Relaxed crystal structures

AlTa3O9 (C2/c), relaxed in r2SCAN:
{"group": "C2/c", "cell": {"a": 12.28, "b": 7.468, "c": 9.6, "beta": 125.84}, "sites": [["Al", "4c", 0.25, 0.25, 0], ["Ta", "4e", 0, 0.5376, 0.25], ["Ta", "8f", 0.1426, 0.1187, 0.1973], ["O", "4a", 0, 0, 0], ["O", "8f", 0.1013, 0.3359, 0.2504], ["O", "8f", 0.0831, 0.3214, 0.9443], ["O", "8f", 0.1821, 0.0262, 0.8704], ["O", "8f", 0.2977, 0.14, 0.2027]]}

AlTa3O9 (P-6c2), relaxed in r2SCAN:
{"group": "P-6c2", "cell": {"a": 7.545, "c": 10.251}, "sites": [["Al", "2c", "1/3", "2/3", 0], ["Ta", "6k", 0.0873, 0.3049, 0.25], ["O", "6k", 0.2577, 0.1845, 0.25], ["O", "12l", 0.132, 0.46, 0.1077]]}

GaNb3O9 (C2/c), relaxed in r2SCAN:
{"group": "C2/c", "cell": {"a": 14.374, "b": 7.226, "c": 9.872, "beta": 126.21}, "sites": [["Ga", "4c", 0.25, 0.25, 0], ["Nb", "4e", 0, 0.5177, 0.25], ["Nb", "8f", 0.1335, 0.1204, 0.184], ["O", "4a", 0, 0, 0], ["O", "8f", 0.0835, 0.3506, 0.2147], ["O", "8f", 0.0962, 0.3351, 0.9301], ["O", "8f", 0.1788, 0.0177, 0.8633], ["O", "8f", 0.2613, 0.14, 0.1873]]}

AlNb3O9 (C2/c), relaxed in r2SCAN:
{"group": "C2/c", "cell": {"a": 14.12, "b": 7.189, "c": 9.751, "beta": 126.05}, "sites": [["Al", "4c", 0.25, 0.25, 0], ["Nb", "4e", 0, 0.5208, 0.25], ["Nb", "8f", 0.1361, 0.118, 0.1867], ["O", "4a", 0, 0, 0], ["O", "8f", 0.084, 0.3493, 0.215], ["O", "8f", 0.0991, 0.3309, 0.9306], ["O", "8f", 0.1824, 0.0233, 0.8674], ["O", "8f", 0.2639, 0.1415, 0.1856]]}

AlNb3O9 (P-6c2), relaxed in r2SCAN:
{"group": "P-6c2", "cell": {"a": 7.556, "c": 10.215}, "sites": [["Al", "2c", "1/3", "2/3", 0], ["Nb", "6k", 0.0866, 0.305, 0.25], ["O", "6k", 0.2577, 0.1853, 0.25], ["O", "12l", 0.1322, 0.4601, 0.1079]]}
